Relaxed structures: I41md NbAs(001) on Pm-3n Nb3Sn(100)

5 cells of NbAs(001) on 2 of Nb3Sn(100), with [120] along [011]; the film is strained by −3.1% and −3.1% in the plane and +3.5% along its normal. The learned potential PET-MAD placed the film on the substrate, for up to three pairs of terminations. DFT then relaxed up to 6 Å on each side of the interface, with the rest of the substrate held and the rest of the film rigid, and the same atoms of each slab alone.

The interface (20 As, 50 Nb and 10 Sn atoms), relaxed in r2SCAN+rVV10:
80
Lattice="5.2912 5.2912 0 -5.2912 5.2912 0 0 0 38.4" pbc="T T F"
Sn -2.651 7.929 7.435
Sn 2.641 7.929 7.435
Nb -4.048 5.28 7.735
Nb -1.253 5.284 7.744
Nb 1.244 5.28 7.735
Nb 4.038 5.284 7.744
Nb -0.005 2.641 8.764
Nb -0.005 7.933 8.764
Nb -2.648 3.971 10.13
Nb 2.643 3.972 10.13
Nb -2.647 6.607 10.135
Nb 2.644 6.607 10.135
Sn 0 5.288 10.279
Sn 0 10.58 10.279
Nb -0.003 2.642 11.486
Nb -0.003 7.933 11.486
Sn -2.646 2.646 12.82
Sn 2.646 2.646 12.82
Nb -3.968 5.291 12.82
Nb -1.323 5.291 12.82
Nb 1.323 5.291 12.82
Nb 3.968 5.291 12.82
Nb -0.003 2.623 14.151
Nb 0.003 7.966 14.151
Sn -0.001 5.294 15.346
Nb 2.654 3.989 15.417
Nb -2.656 6.601 15.422
Nb -2.666 3.937 15.541
Nb 2.664 6.654 15.546
Sn -0.001 0.005 15.56
Nb -0.045 2.627 16.814
Nb 0.042 7.965 16.811
Nb -1.423 5.214 17.818
Nb 1.424 5.385 17.816
Sn 2.644 2.653 17.97
Nb 4.055 5.188 18.396
Nb -4.058 5.407 18.391
Sn -2.647 2.655 18.52
Nb 0.305 3.576 19.322
Nb -0.305 7.036 19.322
Nb -0.562 1.566 20.93
Nb 2.646 2.663 20.916
Nb -1.658 4.77 20.927
Nb 1.658 5.845 20.927
Nb 0.562 9.049 20.929
As -2.645 2.662 21.999
As 0.534 3.735 21.995
As 3.72 4.742 21.952
As -3.72 5.874 21.952
As -0.534 6.881 21.994
Nb 0 5.308 23.95
Nb 1.056 2.13 23.959
Nb -3.18 4.259 23.962
Nb 3.18 6.357 23.962
Nb -1.056 8.486 23.959
As 0 0.017 25.014
As -1.064 3.196 25.01
As 2.119 4.247 25.006
As -2.119 6.37 25.006
As 1.065 7.421 25.01
Nb -2.645 2.663 27
Nb 0.529 3.721 27
Nb 3.704 4.78 27
Nb -3.704 5.838 27
Nb -0.529 6.896 27
As -0.53 1.605 28.034
As 2.645 2.663 28.034
As -1.588 4.78 28.034
As 1.587 5.838 28.034
As 0.528 9.012 28.034
Nb -0.006 0.018 30.032
Nb -1.064 3.193 30.032
Nb 2.111 4.251 30.032
Nb -2.122 6.367 30.032
Nb 1.053 7.425 30.032
As 1.053 2.132 31.041
As -3.18 4.249 31.041
As -0.006 5.307 31.041
As 3.169 6.365 31.041
As -1.064 8.481 31.041

The strained slab of I41md NbAs(001) alone (20 As and 20 Nb atoms), relaxed in r2SCAN+rVV10:
40
Lattice="5.2912 5.2912 0 -5.2912 5.2912 0 0 0 23.04" pbc="T T F"
Nb -0.534 1.619 6.468
Nb 2.642 2.679 6.467
Nb -1.59 4.79 6.467
Nb 1.586 5.85 6.468
Nb 0.526 9.026 6.467
As -2.65 2.676 7.412
As 0.526 3.734 7.412
As 3.702 4.793 7.413
As -3.706 5.852 7.41
As -0.533 6.908 7.41
Nb 1.055 2.147 9.397
Nb -3.178 4.264 9.396
Nb -0.003 5.322 9.397
Nb 3.171 6.38 9.398
Nb -1.061 8.496 9.397
As -0.003 0.031 10.449
As -1.061 3.206 10.449
As 2.113 4.263 10.449
As -2.12 6.38 10.449
As 1.055 7.439 10.449
Nb -2.649 2.677 12.432
Nb 0.526 3.735 12.432
Nb 3.701 4.793 12.432
Nb -3.707 5.851 12.432
Nb -0.532 6.91 12.432
As -0.533 1.619 13.466
As 2.641 2.677 13.466
As -1.591 4.793 13.466
As 1.583 5.851 13.466
As 0.525 9.026 13.466
Nb -0.009 0.032 15.464
Nb -1.067 3.206 15.464
Nb 2.108 4.264 15.464
Nb -2.125 6.381 15.464
Nb 1.049 7.439 15.464
As 1.049 2.146 16.474
As -3.184 4.262 16.474
As -0.009 5.32 16.474
As 3.166 6.379 16.474
As -1.067 8.495 16.474

The interface (20 As, 50 Nb and 10 Sn atoms), relaxed in r2SCAN+rVV10:
80
Lattice="5.2912 5.2912 0 -5.2912 5.2912 0 0 0 38.4" pbc="T T F"
Nb -0.02 2.636 7.239
Nb -0.02 7.927 7.239
Sn -0.002 5.283 8.225
Sn -0.002 10.574 8.225
Nb -2.647 3.886 8.497
Nb 2.644 3.886 8.497
Nb -2.649 6.684 8.509
Nb 2.642 6.684 8.509
Nb 0.001 2.639 9.676
Nb 0.001 7.93 9.676
Nb -3.968 5.288 11.001
Nb -1.322 5.29 11
Nb 1.323 5.288 11.001
Nb 3.969 5.29 11
Sn -2.643 2.644 11.117
Sn -2.644 7.935 11.117
Nb 0 2.646 12.369
Nb 0 7.937 12.369
Sn 0 0 13.692
Nb -2.646 3.968 13.692
Nb 2.646 3.968 13.692
Sn 0 5.291 13.692
Nb -2.646 6.614 13.692
Nb 2.646 6.614 13.692
Nb 0.006 7.946 15.039
Nb 0.014 2.655 15.076
Sn 2.65 2.719 16.295
Nb -3.936 5.324 16.292
Nb -1.342 5.307 16.311
Nb 1.34 5.303 16.334
Nb 3.964 5.303 16.329
Sn 2.665 7.891 16.277
Nb 0.024 2.661 17.81
Nb 0.008 7.961 17.765
Nb -2.708 4.016 18.697
Nb -2.577 6.619 18.75
Sn -5.238 5.319 18.877
Sn -0.03 5.301 18.901
Nb 2.775 3.978 19.108
Nb 2.559 6.705 19.106
Nb 0.066 8.13 20.796
Nb -1.982 3.971 21.202
Nb 4.274 6.061 21.303
Nb -3.207 7.039 21.251
Nb 1.148 4.934 21.35
As 3.307 3.855 22.111
As 2.13 7.153 22.109
As 0.045 2.857 22.247
As -4.202 4.873 22.161
As -0.974 6.126 22.164
Nb 2.697 5.504 24.127
Nb 0.575 1.243 24.185
Nb -0.473 4.471 24.184
Nb -1.539 7.622 24.18
Nb 1.644 8.675 24.181
As -1.532 2.322 25.214
As 1.637 3.392 25.213
As -2.596 5.504 25.227
As 0.59 6.568 25.223
As -0.486 9.733 25.224
Nb 0.052 2.857 27.21
Nb 3.227 3.915 27.21
Nb -4.18 4.973 27.21
Nb -1.006 6.031 27.21
Nb 2.169 7.09 27.21
As -2.065 3.915 28.244
As 1.11 4.973 28.244
As 4.285 6.032 28.244
As -3.123 7.09 28.244
As 0.052 8.148 28.244
Nb -1.541 2.328 30.242
Nb 1.634 3.386 30.242
Nb -2.599 5.503 30.242
Nb 0.576 6.561 30.242
Nb -0.482 9.736 30.242
As 0.576 1.268 31.252
As -0.482 4.442 31.252
As 2.692 5.5 31.252
As -1.541 7.617 31.252
As 1.634 8.675 31.252
